Relaxed structures from a DFT study of CHCHCHC adsorbed on Mo(110)

They can include metastable forms and reference structures, such as a clean host or a free molecule. Learned potentials proposed many of the starting structures, and made any amorphous part.

A slab (C4H3Mo64), relaxed in rev-vdW-DF2 with the first 32 atoms held:
71
Lattice="10.9074 0 0 -3.6358 10.2836 0 0 0 22.5" pbc="T T F"
Mo 0 0 6
Mo 2.727 0 6
Mo 5.454 0 6
Mo 8.181 0 6
Mo -0.909 2.571 6
Mo 1.818 2.571 6
Mo 4.545 2.571 6
Mo 7.272 2.571 6
Mo -1.818 5.142 6
Mo 0.909 5.142 6
Mo 3.636 5.142 6
Mo 6.363 5.142 6
Mo -2.727 7.713 6
Mo 0 7.713 6
Mo 2.727 7.713 6
Mo 5.454 7.713 6
Mo 0.909 1.285 8.226
Mo 3.636 1.285 8.226
Mo 6.363 1.285 8.226
Mo 9.089 1.285 8.226
Mo 0 3.856 8.226
Mo 2.727 3.856 8.226
Mo 5.454 3.856 8.226
Mo 8.181 3.856 8.226
Mo -0.909 6.427 8.226
Mo 1.818 6.427 8.226
Mo 4.545 6.427 8.226
Mo 7.272 6.427 8.226
Mo -1.818 8.998 8.226
Mo 0.909 8.998 8.226
Mo 3.636 8.998 8.226
Mo 6.363 8.998 8.226
Mo 4.538 2.526 10.438
Mo -1.796 5.173 10.432
Mo -2.709 7.735 10.442
Mo 1.801 10.247 10.42
Mo 8.167 0.003 10.482
Mo 10.89 0.007 10.47
Mo 1.811 2.57 10.458
Mo 7.254 2.568 10.466
Mo 9.981 2.582 10.479
Mo 0.917 5.141 10.45
Mo 3.649 5.126 10.477
Mo 6.381 5.135 10.482
Mo 0.008 7.708 10.466
Mo 2.736 7.705 10.462
Mo 5.465 7.703 10.475
Mo -0.92 10.278 10.468
Mo 0.888 1.288 12.607
Mo 3.652 1.285 12.576
Mo 0.019 3.857 12.616
Mo 2.699 3.863 12.598
Mo -0.868 6.43 12.583
Mo 1.833 6.417 12.613
Mo 7.269 6.407 12.637
Mo -1.835 8.979 12.581
Mo 0.932 9.014 12.588
Mo 3.652 8.995 12.611
Mo 6.344 9.005 12.61
Mo 6.369 1.291 12.689
Mo 9.113 1.267 12.652
Mo 5.41 3.816 12.655
Mo 8.286 3.914 12.701
Mo 4.524 6.439 12.664
C 6.975 2.714 13.982
C 5.878 5.396 14.097
C 7.154 5.05 14.74
C 7.577 3.671 14.846
H 5.187 6.002 14.755
H 7.614 5.75 15.454
H 8.327 3.409 15.6

A slab (C4H3Mo64), relaxed in rev-vdW-DF2 with the first 32 atoms held:
71
Lattice="10.9074 0 0 -3.6358 10.2836 0 0 0 22.5" pbc="T T F"
Mo 0 0 6
Mo 2.727 0 6
Mo 5.454 0 6
Mo 8.181 0 6
Mo -0.909 2.571 6
Mo 1.818 2.571 6
Mo 4.545 2.571 6
Mo 7.272 2.571 6
Mo -1.818 5.142 6
Mo 0.909 5.142 6
Mo 3.636 5.142 6
Mo 6.363 5.142 6
Mo -2.727 7.713 6
Mo 0 7.713 6
Mo 2.727 7.713 6
Mo 5.454 7.713 6
Mo 0.909 1.285 8.226
Mo 3.636 1.285 8.226
Mo 6.363 1.285 8.226
Mo 9.089 1.285 8.226
Mo 0 3.856 8.226
Mo 2.727 3.856 8.226
Mo 5.454 3.856 8.226
Mo 8.181 3.856 8.226
Mo -0.909 6.427 8.226
Mo 1.818 6.427 8.226
Mo 4.545 6.427 8.226
Mo 7.272 6.427 8.226
Mo -1.818 8.998 8.226
Mo 0.909 8.998 8.226
Mo 3.636 8.998 8.226
Mo 6.363 8.998 8.226
Mo 5.456 0.002 10.448
Mo 1.789 2.557 10.442
Mo 9.98 2.567 10.446
Mo 2.736 7.732 10.446
Mo 5.467 7.745 10.437
Mo 8.177 0.009 10.464
Mo 4.54 2.565 10.472
Mo 7.265 2.576 10.46
Mo 0.921 5.125 10.49
Mo 6.354 5.147 10.465
Mo 9.089 5.135 10.462
Mo 3.629 5.155 10.487
Mo -2.722 7.71 10.457
Mo 0.018 7.704 10.472
Mo -0.907 10.277 10.46
Mo 7.271 10.281 10.467
Mo 3.645 1.25 12.587
Mo 0.894 1.272 12.574
Mo 6.357 1.278 12.611
Mo 9.091 1.302 12.597
Mo 8.181 3.875 12.604
Mo 4.54 6.426 12.604
Mo 7.272 6.429 12.596
Mo -0.971 6.471 12.591
Mo -1.832 9.005 12.61
Mo 0.925 8.961 12.621
Mo 3.611 9.026 12.597
Mo 6.347 8.988 12.579
Mo 2.718 3.756 12.664
Mo 5.494 3.827 12.711
Mo -0.003 3.896 12.66
Mo 1.769 6.506 12.783
C 4.14 4.788 13.937
C 1.378 4.704 14.166
H 0.392 4.392 14.65
C 3.501 5.77 14.758
C 2.071 5.69 14.934
H 4.059 6.431 15.435
H 1.594 6.253 15.744

A slab (C4H3Mo64), relaxed in rev-vdW-DF2 with the first 32 atoms held:
71
Lattice="10.9074 0 0 -3.6358 10.2836 0 0 0 22.5" pbc="T T F"
Mo 0 0 6
Mo 2.727 0 6
Mo 5.454 0 6
Mo 8.181 0 6
Mo -0.909 2.571 6
Mo 1.818 2.571 6
Mo 4.545 2.571 6
Mo 7.272 2.571 6
Mo -1.818 5.142 6
Mo 0.909 5.142 6
Mo 3.636 5.142 6
Mo 6.363 5.142 6
Mo -2.727 7.713 6
Mo 0 7.713 6
Mo 2.727 7.713 6
Mo 5.454 7.713 6
Mo 0.909 1.285 8.226
Mo 3.636 1.285 8.226
Mo 6.363 1.285 8.226
Mo 9.089 1.285 8.226
Mo 0 3.856 8.226
Mo 2.727 3.856 8.226
Mo 5.454 3.856 8.226
Mo 8.181 3.856 8.226
Mo -0.909 6.427 8.226
Mo 1.818 6.427 8.226
Mo 4.545 6.427 8.226
Mo 7.272 6.427 8.226
Mo -1.818 8.998 8.226
Mo 0.909 8.998 8.226
Mo 3.636 8.998 8.226
Mo 6.363 8.998 8.226
Mo 0.024 0.031 10.427
Mo 0.887 5.112 10.429
Mo 3.595 5.1 10.413
Mo 8.209 0.011 10.457
Mo 1.816 2.56 10.454
Mo 4.552 2.555 10.457
Mo 7.271 2.574 10.462
Mo 9.99 2.577 10.47
Mo 6.347 5.145 10.475
Mo 9.069 5.159 10.481
Mo 0.013 7.692 10.486
Mo 2.731 7.693 10.478
Mo 5.444 7.724 10.455
Mo 8.17 7.723 10.476
Mo -0.894 10.279 10.459
Mo 1.851 10.261 10.487
Mo 0.922 1.299 12.589
Mo 3.645 1.285 12.612
Mo 6.377 1.298 12.602
Mo 9.098 1.308 12.591
Mo 5.476 3.814 12.613
Mo 0.017 3.884 12.595
Mo 2.716 3.862 12.587
Mo 8.16 3.891 12.6
Mo 4.498 6.277 12.588
Mo -0.934 6.444 12.596
Mo -1.791 9.003 12.621
Mo 0.865 9.047 12.636
Mo 6.46 9.095 12.608
Mo 1.864 6.43 12.704
Mo 7.189 6.498 12.696
Mo 3.707 9.01 12.745
C 5.35 7.674 13.815
C 2.281 7.956 14.169
H 1.272 8.344 14.561
C 4.715 8.44 14.848
C 3.301 8.578 14.989
H 5.316 9.069 15.52
H 2.972 9.313 15.732
